Relaxed surfaces of CaRu2O6 (P-31m)

Miller indices refer to the conventional cell with roughly a = 5.3 Å, c = 4.9 Å. A slab's termination, or an adsorbate's site, needn't be the most stable one. Unless it was free, the lattice is the bulk crystal's, which may come from another functional.

A (10-11) slab with CO added as an adsorbate (1 C, 6 Ca, 37 O and 12 Ru atoms), relaxed in r2SCAN with the first 34 atoms held:
56
Lattice="5.176 0 0 0 13.2906 0 0 0 23.9" pbc="T T F"
O 3.577 6.466 6.255
O 0.989 13.111 6.255
O 1.895 2.491 6.463
O 4.483 9.136 6.463
Ru 2.448 0.862 6.937
Ru 5.035 7.507 6.937
O 0.923 5.747 7.029
O 3.512 12.392 7.029
O 4.209 1.44 7.501
Ca 0.065 3.582 7.478
O 1.621 8.085 7.501
Ca 2.653 10.227 7.478
Ru 2.514 6.367 7.826
Ru 5.102 13.013 7.826
O 3.243 4.612 8.313
O 0.655 11.257 8.313
O 1.595 0.616 8.56
O 4.183 7.262 8.56
O 0.964 3.497 9.58
O 3.552 10.143 9.58
O 1.868 6.172 9.678
O 4.456 12.817 9.678
Ru 2.589 4.428 10.123
Ru 0.001 11.074 10.123
O 3.557 2.756 10.429
O 0.969 9.402 10.429
Ca 2.588 0.598 10.7
Ca 0 7.243 10.7
O 4.207 5.085 10.971
O 1.619 11.731 10.971
Ru 5.175 3.413 11.277
Ru 2.587 10.058 11.277
O 0.72 1.67 11.722
O 3.308 8.315 11.722
O 1.623 4.342 11.817
O 4.211 10.989 11.82
O 3.581 0.577 12.838
O 0.995 7.221 12.842
O 4.526 3.224 13.091
O 1.93 9.876 13.085
Ru 0.076 1.469 13.57
Ru 2.66 8.122 13.573
Ca 2.522 4.263 13.949
O 3.557 6.411 13.902
Ca 5.113 10.904 13.92
O 0.967 13.037 13.887
O 1.664 2.083 14.378
O 4.251 8.745 14.369
Ru 2.726 0.323 14.458
Ru 0.14 6.99 14.466
O 3.275 11.984 14.934
O 0.692 5.367 14.968
O 1.595 8.039 15.146
O 4.197 1.346 15.151
C 3.742 3.934 16.388
O 4.271 3.761 17.364

A (10-11) slab with CO added as an adsorbate (1 C, 6 Ca, 37 O and 12 Ru atoms), relaxed in r2SCAN with the first 34 atoms held:
56
Lattice="5.176 0 0 0 13.2906 0 0 0 23.9" pbc="T T F"
O 3.577 6.466 6.255
O 0.989 13.111 6.255
O 1.895 2.491 6.463
O 4.483 9.136 6.463
Ru 2.448 0.862 6.937
Ru 5.035 7.507 6.937
O 0.923 5.747 7.029
O 3.512 12.392 7.029
O 4.209 1.44 7.501
Ca 0.065 3.582 7.478
O 1.621 8.085 7.501
Ca 2.653 10.227 7.478
Ru 2.514 6.367 7.826
Ru 5.102 13.013 7.826
O 3.243 4.612 8.313
O 0.655 11.257 8.313
O 1.595 0.616 8.56
O 4.183 7.262 8.56
O 0.964 3.497 9.58
O 3.552 10.143 9.58
O 1.868 6.172 9.678
O 4.456 12.817 9.678
Ru 2.589 4.428 10.123
Ru 0.001 11.074 10.123
O 3.557 2.756 10.429
O 0.969 9.402 10.429
Ca 2.588 0.598 10.7
Ca 0 7.243 10.7
O 4.207 5.085 10.971
O 1.619 11.731 10.971
Ru 5.175 3.413 11.277
Ru 2.587 10.058 11.277
O 0.72 1.67 11.722
O 3.308 8.315 11.722
O 1.622 4.346 11.816
O 4.211 10.993 11.818
O 3.587 0.582 12.84
O 0.993 7.213 12.876
O 4.525 3.231 13.088
O 1.933 9.874 13.086
Ru 0.08 1.478 13.576
Ru 2.665 8.119 13.572
Ca 2.531 4.273 13.904
O 3.57 6.412 13.894
Ca 5.114 10.912 13.912
O 0.974 13.052 13.903
O 1.671 2.101 14.368
O 4.255 8.762 14.357
Ru 2.736 0.34 14.464
Ru 0.141 6.998 14.512
O 0.734 5.359 14.927
O 3.289 12.004 14.945
O 4.193 1.383 15.15
O 1.616 8.039 15.163
O 4.216 7.052 16.789
C 3.376 7.243 17.521

A (10-11) slab with CO added as an adsorbate (1 C, 6 Ca, 37 O and 12 Ru atoms), relaxed in r2SCAN with the first 34 atoms held:
56
Lattice="5.176 0 0 0 13.2906 0 0 0 23.9" pbc="T T F"
O 3.577 6.466 6.255
O 0.989 13.111 6.255
O 1.895 2.491 6.463
O 4.483 9.136 6.463
Ru 2.448 0.862 6.937
Ru 5.035 7.507 6.937
O 0.923 5.747 7.029
O 3.512 12.392 7.029
O 4.209 1.44 7.501
Ca 0.065 3.582 7.478
O 1.621 8.085 7.501
Ca 2.653 10.227 7.478
Ru 2.514 6.367 7.826
Ru 5.102 13.013 7.826
O 3.243 4.612 8.313
O 0.655 11.257 8.313
O 1.595 0.616 8.56
O 4.183 7.262 8.56
O 0.964 3.497 9.58
O 3.552 10.143 9.58
O 1.868 6.172 9.678
O 4.456 12.817 9.678
Ru 2.589 4.428 10.123
Ru 0.001 11.074 10.123
O 3.557 2.756 10.429
O 0.969 9.402 10.429
Ca 2.588 0.598 10.7
Ca 0 7.243 10.7
O 4.207 5.085 10.971
O 1.619 11.731 10.971
Ru 5.175 3.413 11.277
Ru 2.587 10.058 11.277
O 0.72 1.67 11.722
O 3.308 8.315 11.722
O 1.623 4.343 11.819
O 4.211 10.99 11.82
O 3.583 0.576 12.839
O 0.994 7.226 12.836
O 4.524 3.226 13.091
O 1.931 9.874 13.085
Ru 0.078 1.47 13.571
Ru 2.66 8.12 13.573
Ca 2.521 4.262 13.938
O 3.556 6.406 13.899
Ca 5.113 10.902 13.919
O 0.968 13.038 13.887
O 1.666 2.084 14.376
O 4.251 8.743 14.369
Ru 2.728 0.321 14.458
Ru 0.141 6.988 14.459
O 0.695 5.364 14.947
O 3.274 11.981 14.933
O 4.197 1.343 15.147
O 1.596 8.035 15.146
O 3.421 4.062 16.407
C 4.126 3.782 17.243

A (10-11) slab (6 Ca, 36 O and 12 Ru atoms), relaxed in r2SCAN with the first 34 atoms held:
54
Lattice="5.176 0 0 0 13.2906 0 0 0 23.9" pbc="T T F"
O 3.577 6.466 6.255
O 0.989 13.111 6.255
O 1.895 2.491 6.463
O 4.483 9.136 6.463
Ru 2.448 0.862 6.937
Ru 5.035 7.507 6.937
O 0.923 5.747 7.029
O 3.512 12.392 7.029
O 4.209 1.44 7.501
Ca 0.065 3.582 7.478
O 1.621 8.085 7.501
Ca 2.653 10.227 7.478
Ru 2.514 6.367 7.826
Ru 5.102 13.013 7.826
O 3.243 4.612 8.313
O 0.655 11.257 8.313
O 1.595 0.616 8.56
O 4.183 7.262 8.56
O 0.964 3.497 9.58
O 3.552 10.143 9.58
O 1.868 6.172 9.678
O 4.456 12.817 9.678
Ru 2.589 4.428 10.123
Ru 0.001 11.074 10.123
O 3.557 2.756 10.429
O 0.969 9.402 10.429
Ca 2.588 0.598 10.7
Ca 0 7.243 10.7
O 4.207 5.085 10.971
O 1.619 11.731 10.971
Ru 5.175 3.413 11.277
Ru 2.587 10.058 11.277
O 0.72 1.67 11.722
O 3.308 8.315 11.722
O 1.624 4.343 11.82
O 4.212 10.989 11.821
O 3.583 0.576 12.837
O 0.992 7.226 12.837
O 4.521 3.226 13.087
O 1.934 9.873 13.088
Ru 0.075 1.471 13.573
Ru 2.661 8.117 13.573
Ca 2.524 4.255 13.922
O 3.554 6.399 13.899
Ca 5.111 10.901 13.923
O 0.967 13.043 13.899
O 1.665 2.09 14.37
O 4.252 8.737 14.37
Ru 2.73 0.33 14.46
Ru 0.141 6.978 14.461
O 0.696 5.35 14.935
O 3.287 11.995 14.94
O 4.186 1.376 15.143
O 1.597 8.023 15.145

A (10-11) slab (6 Ca, 36 O and 12 Ru atoms), relaxed in HSE06+D4 with the first 34 atoms held:
54
Lattice="5.176 0 0 0 13.2906 0 0 0 23.9" pbc="T T F"
O 3.577 6.466 6.255
O 0.989 13.111 6.255
O 1.895 2.491 6.463
O 4.483 9.136 6.463
Ru 2.448 0.862 6.937
Ru 5.035 7.507 6.937
O 0.923 5.747 7.029
O 3.512 12.392 7.029
O 4.209 1.44 7.501
Ca 0.065 3.582 7.478
O 1.621 8.085 7.501
Ca 2.653 10.227 7.478
Ru 2.514 6.367 7.826
Ru 5.102 13.013 7.826
O 3.243 4.612 8.313
O 0.655 11.257 8.313
O 1.595 0.616 8.56
O 4.183 7.262 8.56
O 0.964 3.497 9.58
O 3.552 10.143 9.58
O 1.868 6.172 9.678
O 4.456 12.817 9.678
Ru 2.589 4.428 10.123
Ru 0.001 11.074 10.123
O 3.557 2.756 10.429
O 0.969 9.402 10.429
Ca 2.588 0.598 10.7
Ca 0 7.243 10.7
O 4.207 5.085 10.971
O 1.619 11.731 10.971
Ru 5.175 3.413 11.277
Ru 2.587 10.058 11.277
O 0.72 1.67 11.722
O 3.308 8.315 11.722
O 1.619 4.336 11.798
O 4.207 10.982 11.798
O 3.595 0.601 12.824
O 1.007 7.246 12.824
O 4.521 3.236 13.066
O 1.933 9.882 13.066
Ru 0.074 1.498 13.562
Ru 2.662 8.144 13.562
Ca 2.532 4.296 13.879
O 3.556 6.432 13.878
Ca 5.12 10.942 13.879
O 0.968 13.078 13.878
O 1.654 2.136 14.32
O 4.242 8.781 14.32
Ru 2.718 0.372 14.418
Ru 0.13 7.017 14.418
O 0.706 5.417 14.889
O 3.294 12.062 14.889
O 4.198 1.39 15.113
O 1.61 8.035 15.113

A (10-11) slab with CO added as an adsorbate (1 C, 6 Ca, 37 O and 12 Ru atoms, net moment 2 μB), relaxed in HSE06+D4 with the first 34 atoms held:
56
Lattice="5.176 0 0 0 13.2906 0 0 0 23.9" pbc="T T F"
O 3.577 6.466 6.255
O 0.989 13.111 6.255
O 1.895 2.491 6.463
O 4.483 9.136 6.463
Ru 2.448 0.862 6.937
Ru 5.035 7.507 6.937
O 0.923 5.747 7.029
O 3.512 12.392 7.029
O 4.209 1.44 7.501
Ca 0.065 3.582 7.478
O 1.621 8.085 7.501
Ca 2.653 10.227 7.478
Ru 2.514 6.367 7.826
Ru 5.102 13.013 7.826
O 3.243 4.612 8.313
O 0.655 11.257 8.313
O 1.595 0.616 8.56
O 4.183 7.262 8.56
O 0.964 3.497 9.58
O 3.552 10.143 9.58
O 1.868 6.172 9.678
O 4.456 12.817 9.678
Ru 2.589 4.428 10.123
Ru 0.001 11.074 10.123
O 3.557 2.756 10.429
O 0.969 9.402 10.429
Ca 2.588 0.598 10.7
Ca 0 7.243 10.7
O 4.207 5.085 10.971
O 1.619 11.731 10.971
Ru 5.175 3.413 11.277
Ru 2.587 10.058 11.277
O 0.72 1.67 11.722
O 3.308 8.315 11.722
O 1.619 4.342 11.797
O 4.203 10.987 11.793
O 1.011 7.258 12.828
O 3.589 0.6 12.913
O 4.529 3.251 13.059
O 1.937 9.89 13.073
Ru 0.026 1.444 13.506
Ru 2.669 8.149 13.571
Ca 5.149 10.963 13.81
Ca 2.53 4.258 13.862
O 3.564 6.436 13.893
O 0.894 13.097 13.886
O 1.64 2.107 14.314
O 4.25 8.801 14.316
Ru 0.136 7.023 14.419
Ru 2.7 0.429 14.686
O 0.722 5.433 14.906
O 3.18 12.074 14.905
O 1.622 8.051 15.122
O 4.147 1.476 15.155
C 1.864 0.522 16.489
O 1.383 0.63 17.498

A (10-11) slab with OH added as an adsorbate (6 Ca, 1 H, 37 O and 12 Ru atoms, net moment 1 μB), relaxed in r2SCAN with the first 34 atoms held:
56
Lattice="5.176 0 0 0 13.2906 0 0 0 23.9" pbc="T T F"
O 3.577 6.466 6.255
O 0.989 13.111 6.255
O 1.895 2.491 6.463
O 4.483 9.136 6.463
Ru 2.448 0.862 6.937
Ru 5.035 7.507 6.937
O 0.923 5.747 7.029
O 3.512 12.392 7.029
O 4.209 1.44 7.501
Ca 0.065 3.582 7.478
O 1.621 8.085 7.501
Ca 2.653 10.227 7.478
Ru 2.514 6.367 7.826
Ru 5.102 13.013 7.826
O 3.243 4.612 8.313
O 0.655 11.257 8.313
O 1.595 0.616 8.56
O 4.183 7.262 8.56
O 0.964 3.497 9.58
O 3.552 10.143 9.58
O 1.868 6.172 9.678
O 4.456 12.817 9.678
Ru 2.589 4.428 10.123
Ru 0.001 11.074 10.123
O 3.557 2.756 10.429
O 0.969 9.402 10.429
Ca 2.588 0.598 10.7
Ca 0 7.243 10.7
O 4.207 5.085 10.971
O 1.619 11.731 10.971
Ru 5.175 3.413 11.277
Ru 2.587 10.058 11.277
O 0.72 1.67 11.722
O 3.308 8.315 11.722
O 1.623 4.351 11.814
O 4.211 10.999 11.821
O 1.005 7.228 12.839
O 3.516 0.634 12.977
O 4.528 3.223 13.094
O 1.943 9.871 13.084
Ru 0.09 1.469 13.564
Ru 2.677 8.116 13.576
Ca 2.531 4.262 13.911
O 3.572 6.408 13.902
Ca 0.006 10.9 13.885
O 1 13.05 13.856
O 1.688 2.128 14.282
O 4.268 8.749 14.361
Ru 0.158 6.987 14.466
Ru 2.714 0.29 14.663
O 3.267 11.932 14.837
O 0.707 5.36 14.938
O 1.612 8.035 15.148
O 4.293 1.263 15.186
H 1.052 0.899 16.314
O 1.982 0.624 16.364

A (10-11) slab with OH added as an adsorbate (6 Ca, 1 H, 37 O and 12 Ru atoms, net moment 1 μB), relaxed in HSE06+D4 with the first 34 atoms held:
56
Lattice="5.176 0 0 0 13.2906 0 0 0 23.9" pbc="T T F"
O 3.577 6.466 6.255
O 0.989 13.111 6.255
O 1.895 2.491 6.463
O 4.483 9.136 6.463
Ru 2.448 0.862 6.937
Ru 5.035 7.507 6.937
O 0.923 5.747 7.029
O 3.512 12.392 7.029
O 4.209 1.44 7.501
Ca 0.065 3.582 7.478
O 1.621 8.085 7.501
Ca 2.653 10.227 7.478
Ru 2.514 6.367 7.826
Ru 5.102 13.013 7.826
O 3.243 4.612 8.313
O 0.655 11.257 8.313
O 1.595 0.616 8.56
O 4.183 7.262 8.56
O 0.964 3.497 9.58
O 3.552 10.143 9.58
O 1.868 6.172 9.678
O 4.456 12.817 9.678
Ru 2.589 4.428 10.123
Ru 0.001 11.074 10.123
O 3.557 2.756 10.429
O 0.969 9.402 10.429
Ca 2.588 0.598 10.7
Ca 0 7.243 10.7
O 4.207 5.085 10.971
O 1.619 11.731 10.971
Ru 5.175 3.413 11.277
Ru 2.587 10.058 11.277
O 0.72 1.67 11.722
O 3.308 8.315 11.722
O 1.618 4.345 11.794
O 4.207 10.993 11.801
O 1.017 7.247 12.828
O 3.501 0.676 12.961
O 4.527 3.232 13.075
O 1.942 9.879 13.066
Ru 0.085 1.495 13.557
Ru 2.675 8.141 13.568
Ca 0.018 10.927 13.841
O 1.007 13.073 13.843
Ca 2.542 4.29 13.869
O 3.571 6.435 13.884
O 1.664 2.168 14.235
O 4.255 8.789 14.312
Ru 0.143 7.019 14.423
Ru 2.707 0.324 14.614
O 3.284 12.007 14.82
O 0.719 5.422 14.897
O 1.625 8.045 15.117
O 4.304 1.287 15.162
H 1.054 0.968 16.238
O 1.981 0.686 16.286

A (0001) slab (8 Ca, 48 O and 16 Ru atoms), relaxed in r2SCAN+rVV10:
72
Lattice="5.1683 0 0 0 8.9517 0 0 0 34.4172" pbc="T T F"
O 2.988 0.002 8.67
O 1.025 1.895 8.735
O 1.03 7.057 8.734
Ca 5.159 8.95 8.823
O 3.597 2.804 8.89
O 0.624 4.477 8.926
O 3.602 6.156 8.887
Ru 2.562 1.543 9.837
Ru 2.565 7.412 9.837
Ru 0.001 3.029 9.913
Ru 0.004 5.925 9.913
O 1.696 0.001 10.741
O 4.265 1.468 10.792
O 4.268 7.487 10.793
O 1.659 2.8 10.981
O 4.51 4.478 11.044
O 1.662 6.153 10.981
Ca 2.561 4.477 12.34
Ca 0.02 0.002 12.393
O 3.228 0.001 13.718
O 0.962 1.672 13.742
O 3.551 2.806 13.726
O 3.551 6.147 13.726
O 0.961 7.282 13.741
O 0.668 4.476 13.752
Ru 2.586 1.494 14.781
Ru 5.166 2.986 14.786
Ru 5.166 5.967 14.785
Ru 2.585 7.459 14.781
O 1.92 0.001 15.824
O 4.209 1.657 15.826
O 1.627 2.813 15.829
O 4.496 4.477 15.83
O 1.626 6.139 15.828
O 4.208 7.295 15.826
Ca 0.005 0 17.207
Ca 2.579 4.476 17.21
O 3.256 -0.001 18.587
O 0.957 1.663 18.588
O 3.544 2.819 18.591
O 0.664 4.475 18.593
O 3.544 6.132 18.592
O 0.958 7.288 18.589
Ru 2.586 1.49 19.631
Ru 5.167 2.982 19.636
Ru 5.167 5.969 19.636
Ru 2.587 7.461 19.632
O 1.916 -0.001 20.665
O 4.201 1.67 20.691
O 1.623 2.804 20.675
O 4.524 4.475 20.699
O 1.623 6.146 20.676
O 4.202 7.281 20.691
Ca 2.564 4.474 22.025
Ca 0.023 -0.001 22.077
O 0.925 1.676 23.436
O 0.922 7.274 23.437
O 3.242 8.95 23.373
O 3.487 3.008 23.625
O 3.484 5.941 23.624
O 0.889 4.475 23.677
Ru 2.583 1.447 24.505
Ru 2.58 7.502 24.504
Ru 0.022 2.933 24.58
Ru 0.019 6.015 24.58
O 1.96 -0.001 25.492
O 4.155 1.672 25.527
O 4.15 7.272 25.53
Ca 2.593 4.477 25.594
O 1.559 2.581 25.683
O 4.764 4.473 25.747
O 1.554 6.37 25.683

A (10-12) slab (10 Ca, 60 O and 20 Ru atoms), relaxed in r2SCAN+rVV10:
90
Lattice="5.1683 0 0 0 20.3616 0 0 0 25.3851" pbc="T T F"
O 2.97 8.861 7.478
O 2.97 19.042 7.479
O 2.125 1.84 7.551
O 2.125 12.021 7.551
Ru 2.933 0.421 8.174
O 0.925 7.055 8.23
Ru 2.933 10.602 8.174
O 0.925 17.236 8.23
Ca 2.497 3.967 8.553
Ca 2.497 14.148 8.553
O 4.549 0.735 8.691
O 3.475 6.08 8.681
O 4.549 10.916 8.69
O 3.475 16.261 8.681
Ru 2.502 7.77 9.01
Ru 2.503 17.951 9.01
O 0.535 4.523 9.474
O 1.966 9.595 9.468
O 0.535 14.704 9.474
O 1.966 19.776 9.469
Ru 5.107 6.426 9.711
Ru 5.107 16.607 9.711
O 4.175 8.054 10.049
O 4.175 18.235 10.049
O 3.469 3.09 10.36
O 3.469 13.271 10.36
O 1.575 6.992 10.585
O 1.575 17.173 10.585
Ca 0.05 10.053 10.711
Ca 0.051 20.234 10.712
O 0.912 2.097 10.944
O 0.912 12.277 10.943
Ru 5.104 3.789 11.177
Ru 5.104 13.97 11.177
O 4.424 5.567 11.361
O 4.424 15.748 11.361
O 3.264 0.661 11.801
O 3.263 10.842 11.8
Ru 2.522 2.455 11.94
Ru 2.521 12.636 11.939
O 1.561 4.132 12.181
O 1.56 14.313 12.181
O 1.028 9.321 12.65
O 4.14 3.17 12.735
Ca 2.584 6.245 12.693
O 4.14 13.351 12.735
Ca 2.584 16.426 12.693
O 1.029 19.501 12.65
O 3.608 8.359 13.204
O 3.608 18.539 13.204
Ru 2.647 10.036 13.445
Ru 2.647 20.216 13.446
O 1.905 1.649 13.585
O 1.904 11.83 13.584
O 0.745 6.924 14.024
O 0.745 17.104 14.024
Ru 0.064 8.701 14.208
Ru 0.064 18.882 14.208
O 4.257 0.213 14.442
O 4.256 10.394 14.442
Ca 5.118 2.438 14.674
Ca 5.118 12.618 14.673
O 3.593 5.498 14.8
O 3.593 15.679 14.8
O 1.699 9.401 15.025
O 1.699 19.581 15.025
O 0.993 4.437 15.336
O 0.993 14.618 15.336
Ru 0.061 6.064 15.674
Ru 0.061 16.245 15.674
O 3.202 2.896 15.917
O 4.633 7.968 15.911
O 3.202 13.077 15.916
O 4.633 18.149 15.911
Ru 2.666 4.721 16.375
Ru 2.666 14.901 16.375
O 0.619 1.575 16.695
O 1.693 6.41 16.704
O 0.619 11.755 16.694
O 1.693 16.591 16.704
Ca 2.671 8.523 16.832
Ca 2.672 18.704 16.833
Ru 2.236 1.889 17.211
O 4.243 5.436 17.155
Ru 2.235 12.07 17.211
O 4.243 15.616 17.155
O 3.043 0.47 17.834
O 3.043 10.65 17.834
O 2.198 3.63 17.907
O 2.198 13.81 17.906

A (10-11) slab (8 Ca, 48 O and 16 Ru atoms), relaxed in r2SCAN+rVV10:
72
Lattice="5.1683 0 0 0 13.1983 0 0 0 27.1505" pbc="T T F"
O 3.606 2.797 7.509
O 1.022 9.396 7.508
O 4.482 5.482 7.736
O 1.898 12.081 7.736
Ru 5.04 3.864 8.232
Ru 2.456 10.463 8.232
O 0.944 2.121 8.271
O 3.528 8.72 8.271
Ca 2.629 6.588 8.666
Ca 0.044 13.187 8.667
O 1.64 4.447 8.754
O 4.224 11.046 8.754
Ru 2.537 2.734 9.073
Ru 5.121 9.333 9.073
O 3.234 0.959 9.535
O 0.649 7.558 9.534
O 4.202 3.587 9.853
O 1.618 10.186 9.853
O 3.513 6.436 10.766
O 0.929 13.035 10.766
O 1.853 2.501 10.907
O 4.437 9.1 10.907
Ru 2.554 0.751 11.329
Ru 5.139 7.35 11.328
O 0.931 5.675 11.628
O 3.515 12.274 11.628
Ca 0.029 3.51 12.011
Ca 2.613 10.11 12.011
O 4.17 1.398 12.187
O 1.586 7.997 12.187
Ru 2.553 6.335 12.456
Ru 5.137 12.935 12.456
O 3.248 4.57 12.874
O 0.664 11.169 12.875
O 1.587 0.649 13.014
O 4.172 7.248 13.014
O 0.997 3.442 14.136
O 3.581 10.041 14.137
O 1.92 6.121 14.276
O 4.504 12.72 14.276
Ru 2.615 4.355 14.695
Ru 0.031 10.954 14.695
O 3.583 2.693 14.963
O 0.999 9.292 14.963
Ca 2.555 0.581 15.14
Ca 5.139 7.18 15.14
O 4.237 5.016 15.522
O 1.653 11.615 15.522
Ru 0.03 3.34 15.822
Ru 2.614 9.939 15.822
O 0.731 1.59 16.244
O 3.315 8.189 16.244
O 1.655 4.254 16.384
O 4.239 10.854 16.384
O 3.55 0.504 17.297
O 0.966 7.103 17.297
O 4.519 3.132 17.616
O 1.935 9.732 17.616
Ru 0.048 1.357 18.077
Ru 2.632 7.956 18.077
O 3.528 6.244 18.397
O 0.944 12.843 18.397
Ca 2.54 4.102 18.484
Ca 5.124 10.701 18.484
Ru 2.712 0.228 18.919
O 1.64 1.971 18.88
Ru 0.128 6.827 18.919
O 4.225 8.57 18.88
O 0.686 5.208 19.415
O 3.27 11.807 19.415
O 4.146 1.294 19.642
O 1.562 7.893 19.642

A (11-22) slab (12 Ca, 72 O and 24 Ru atoms), relaxed in r2SCAN+rVV10:
108
Lattice="8.9517 0 0 0 14.1742 0 0 0 24.4749" pbc="T T F"
O 0.14 2.85 6.994
O 8.811 9.937 6.994
O 6.838 5.154 7.236
O 2.114 12.241 7.236
O 6.428 2.219 7.604
O 2.523 9.307 7.604
O 2.427 1.727 7.783
Ru 7.654 3.753 7.825
O 2.886 4.612 7.753
O 6.524 8.814 7.783
Ru 1.297 10.84 7.825
O 6.066 11.699 7.753
Ca 8.502 7.021 7.925
Ca 0.45 14.108 7.925
Ru 1.592 3.523 8.058
Ru 7.36 10.61 8.058
O 0.23 4.936 8.355
O 8.722 12.023 8.355
O 4.632 0.398 9.158
O 4.319 7.485 9.158
O 7.56 0.397 9.357
Ru 6.082 1.677 9.358
O 1.391 7.484 9.357
Ru 2.87 8.764 9.358
Ru 3.072 1.518 9.55
Ru 5.88 8.605 9.55
O 7.292 3.261 9.58
Ca 4.447 5.179 9.61
O 7.093 7.082 9.608
O 1.66 10.348 9.58
Ca 4.504 12.266 9.61
O 1.859 14.169 9.608
O 4.508 2.818 9.666
O 4.444 9.905 9.666
O 1.614 2.884 9.802
O 7.338 9.971 9.802
O 2.697 5.526 11.084
O 6.255 12.613 11.084
O 8.844 5.669 11.158
Ru 1.349 6.949 11.241
O 0.107 12.756 11.158
Ru 7.603 14.036 11.241
O 6.295 1.281 11.305
O 6.068 5.312 11.345
O 2.657 8.368 11.305
O 2.884 12.399 11.345
Ca 8.758 3.323 11.44
Ca 0.193 10.41 11.44
O 3.017 1.061 11.477
Ru 7.308 6.792 11.502
O 5.935 8.149 11.477
Ru 1.644 13.879 11.502
O 0.172 0.981 11.67
O 8.78 8.069 11.67
O 4.304 3.77 12.805
O 4.647 10.857 12.805
Ca 4.669 1.429 13.035
O 1.459 3.69 12.998
Ru 2.832 5.047 12.973
Ca 4.282 8.516 13.035
O 7.493 10.777 12.998
Ru 6.12 12.134 12.973
O 1.592 6.527 13.13
O 7.359 13.614 13.13
O 7.132 3.47 13.169
Ru 5.825 4.89 13.234
O 1.819 10.557 13.169
Ru 3.127 11.977 13.234
O 4.369 6.17 13.317
O 4.583 13.257 13.317
O 7.173 6.313 13.391
O 1.779 13.4 13.391
O 2.862 1.867 14.673
O 6.09 8.955 14.673
O 8.92 1.933 14.809
O 0.032 9.021 14.809
O 6.136 1.491 14.895
Ru 1.404 3.234 14.925
O 2.617 4.757 14.867
Ca 8.923 6.66 14.865
O 2.816 8.578 14.895
Ru 7.548 10.321 14.925
O 6.335 11.844 14.867
Ca 0.028 13.747 14.865
Ru 7.346 3.075 15.117
O 5.867 4.355 15.118
Ru 1.606 10.162 15.117
O 3.084 11.442 15.118
O 8.795 4.354 15.317
O 0.157 11.441 15.317
O 4.706 6.903 16.12
O 4.246 13.99 16.12
Ru 2.884 1.229 16.417
Ru 6.067 8.316 16.417
Ru 5.773 0.999 16.649
Ca 4.026 4.817 16.55
Ru 3.179 8.086 16.649
Ca 4.926 11.905 16.55
O 1.59 0.14 16.722
O 2.048 3.025 16.692
O 7.362 7.227 16.722
O 6.903 10.112 16.692
O 6.999 2.532 16.871
O 1.953 9.619 16.871
O 2.362 6.685 17.239
O 6.589 13.772 17.239
O 4.336 1.902 17.48
O 4.616 8.989 17.48

A (0001) slab (12 Ca, 72 O and 24 Ru atoms), relaxed in r2SCAN+rVV10 with the first 38 atoms held:
108
Lattice="5.1683 0 0 0 8.9517 0 0 0 44.1158" pbc="T T F"
Ca 0 0 17.209
Ca 2.584 4.476 17.209
O 3.249 0 18.588
O 0.96 1.662 18.588
O 3.544 2.814 18.588
O 0.665 4.476 18.588
O 3.544 6.138 18.588
O 0.96 7.29 18.588
Ru 2.584 1.492 19.633
Ru 0 2.984 19.633
Ru 0 5.968 19.633
Ru 2.584 7.46 19.633
O 1.919 0 20.678
O 4.209 1.662 20.678
O 1.624 2.814 20.678
O 4.503 4.476 20.678
O 1.624 6.138 20.678
O 4.209 7.29 20.678
Ca 0 0 22.058
Ca 2.584 4.476 22.058
O 3.249 0 23.438
O 0.96 1.662 23.438
O 3.544 2.814 23.438
O 0.665 4.476 23.438
O 3.544 6.138 23.438
O 0.96 7.29 23.438
Ru 2.584 1.492 24.483
Ru 0 2.984 24.483
Ru 0 5.968 24.483
Ru 2.584 7.46 24.483
O 1.919 0 25.527
O 4.209 1.662 25.527
O 1.624 2.814 25.527
O 4.503 4.476 25.527
O 1.624 6.138 25.527
O 4.209 7.29 25.527
Ca 0 0 26.907
Ca 2.584 4.476 26.907
O 2.988 0.002 8.67
O 1.025 1.895 8.735
O 1.03 7.057 8.734
Ca 5.159 8.95 8.823
O 3.597 2.804 8.89
O 0.624 4.477 8.926
O 3.602 6.156 8.887
Ru 2.562 1.543 9.837
Ru 2.565 7.412 9.837
Ru 0.001 3.029 9.913
Ru 0.004 5.925 9.913
O 1.696 0.001 10.741
O 4.265 1.468 10.792
O 4.268 7.487 10.793
O 1.659 2.8 10.981
O 4.51 4.478 11.044
O 1.662 6.153 10.981
Ca 2.561 4.477 12.34
Ca 0.02 0.002 12.393
O 3.228 0.001 13.718
O 0.962 1.672 13.742
O 3.551 2.806 13.726
O 3.551 6.147 13.726
O 0.961 7.282 13.741
O 0.668 4.476 13.752
Ru 2.586 1.494 14.781
Ru 5.166 2.986 14.786
Ru 5.166 5.967 14.785
Ru 2.585 7.459 14.781
O 1.92 0.001 15.824
O 4.209 1.657 15.826
O 1.627 2.813 15.829
O 4.496 4.477 15.83
O 1.626 6.139 15.828
O 4.208 7.295 15.826
O 3.256 -0.001 28.286
O 0.957 1.663 28.287
O 3.544 2.819 28.29
O 0.664 4.475 28.292
O 3.544 6.132 28.29
O 0.958 7.288 28.288
Ru 2.586 1.49 29.33
Ru 5.167 2.982 29.335
Ru 5.167 5.969 29.335
Ru 2.587 7.461 29.33
O 1.916 -0.001 30.364
O 4.201 1.67 30.389
O 1.623 2.804 30.374
O 4.524 4.475 30.398
O 1.623 6.146 30.374
O 4.202 7.281 30.39
Ca 2.564 4.474 31.723
Ca 0.023 -0.001 31.775
O 0.925 1.676 33.135
O 0.922 7.274 33.135
O 3.242 8.95 33.072
O 3.487 3.008 33.324
O 3.484 5.941 33.323
O 0.889 4.475 33.375
Ru 2.583 1.447 34.203
Ru 2.58 7.502 34.203
Ru 0.022 2.933 34.279
Ru 0.019 6.015 34.278
O 1.96 -0.001 35.19
O 4.155 1.672 35.226
O 4.15 7.272 35.228
Ca 2.593 4.477 35.293
O 1.559 2.581 35.381
O 4.764 4.473 35.445
O 1.554 6.37 35.381
